Relaxed structures: P63/mmc BN(0001) on Fm-3m SrCl2(111)

4 cells of BN(0001) on 1 of SrCl2(111), with [1-210] along [10-1]; the film is strained by −1.6% and −1.6% in the plane and −1.1% along its normal. The learned potential PET-MAD placed the film on the substrate, for up to three pairs of terminations. DFT then relaxed up to 6 Å on each side of the interface, with the rest of the substrate held and the rest of the film rigid, and the same atoms of each slab alone.

The interface (24 B, 10 Cl, 24 N and 5 Sr atoms), relaxed in r2SCAN+rVV10:
63
Lattice="4.923 0 0 -2.4615 4.2634 0 0 0 51.2" pbc="T T F"
Cl 2.463 1.424 6.759
Sr -0.002 2.84 7.862
Cl 0.001 0.001 8.861
Cl -0.001 2.842 10.859
Sr 0 0 11.859
Cl 2.462 1.421 12.864
Cl 0 0 14.873
Sr 2.462 1.421 15.878
Cl 0 2.842 16.883
Cl 2.462 1.421 18.893
Sr 0 2.842 19.898
Cl 0.001 0 20.892
Cl 0.006 2.843 22.884
Sr 0.007 0.001 23.872
Cl 2.468 1.422 24.898
N 0.102 1.443 28.044
N -1.129 3.575 28.045
N 1.333 3.575 28.04
B 0.102 0.022 28.056
B 2.563 0.025 28.071
N 2.564 1.443 28.136
B -1.131 2.152 28.073
B 1.335 2.152 28.07
N 0.104 0.018 31.345
N 2.565 0.018 31.348
B 0.104 1.439 31.349
B 2.565 1.439 31.347
N -1.127 2.15 31.348
N 1.334 2.15 31.349
B -1.127 3.571 31.348
B 1.334 3.571 31.349
B 0.121 0.024 34.6
B 2.583 0.024 34.6
N 0.121 1.446 34.6
N 2.583 1.446 34.6
B -1.109 2.156 34.6
B 1.352 2.156 34.6
N -1.109 3.577 34.6
N 1.352 3.577 34.6
N 0.121 0.024 37.798
N 2.583 0.024 37.798
B 0.121 1.446 37.798
B 2.583 1.446 37.798
N -1.109 2.156 37.798
N 1.352 2.156 37.798
B -1.109 3.577 37.798
B 1.352 3.577 37.798
B 0.123 0.01 41.111
B 2.584 0.01 41.111
N 0.122 1.432 41.111
N 2.584 1.432 41.111
B -1.108 2.142 41.111
B 1.353 2.142 41.111
N -1.108 3.563 41.111
N 1.353 3.563 41.111
N 0.126 0.036 44.391
N 2.588 0.036 44.391
B 0.127 1.457 44.393
B 2.588 1.457 44.393
N -1.104 2.167 44.391
N 1.357 2.167 44.391
B -1.104 3.588 44.393
B 1.357 3.588 44.393

The strained slab of P63/mmc BN(0001) alone (24 B and 24 N atoms), relaxed in r2SCAN+rVV10:
48
Lattice="4.923 0 0 -2.4615 4.2634 0 0 0 30.24" pbc="T T F"
B 0.135 0.033 6.922
B 2.597 0.033 6.922
N 0.136 1.454 6.924
N 2.597 1.454 6.924
B -1.095 2.164 6.921
B 1.366 2.164 6.922
N -1.095 3.586 6.924
N 1.366 3.586 6.924
N 0.12 0.022 10.217
N 2.581 0.023 10.217
B 0.12 1.444 10.217
B 2.581 1.444 10.217
N -1.111 2.154 10.217
N 1.351 2.154 10.217
B -1.111 3.575 10.217
B 1.351 3.575 10.217
B 0.13 0.03 13.525
B 2.591 0.03 13.525
N 0.13 1.452 13.525
N 2.591 1.452 13.525
B -1.101 2.162 13.525
B 1.36 2.162 13.525
N -1.101 3.583 13.525
N 1.361 3.583 13.525
N 0.13 0.03 16.724
N 2.591 0.03 16.724
B 0.13 1.452 16.724
B 2.591 1.452 16.724
N -1.101 2.162 16.724
N 1.36 2.162 16.724
B -1.101 3.583 16.724
B 1.361 3.583 16.724
B 0.131 0.016 20.036
B 2.592 0.016 20.036
N 0.131 1.438 20.036
N 2.592 1.438 20.036
B -1.1 2.148 20.036
B 1.362 2.148 20.036
N -1.1 3.569 20.036
N 1.362 3.569 20.036
N 0.135 0.042 23.316
N 2.596 0.042 23.316
B 0.135 1.463 23.319
B 2.596 1.463 23.319
N -1.096 2.173 23.316
N 1.366 2.173 23.316
B -1.096 3.594 23.319
B 1.366 3.594 23.319
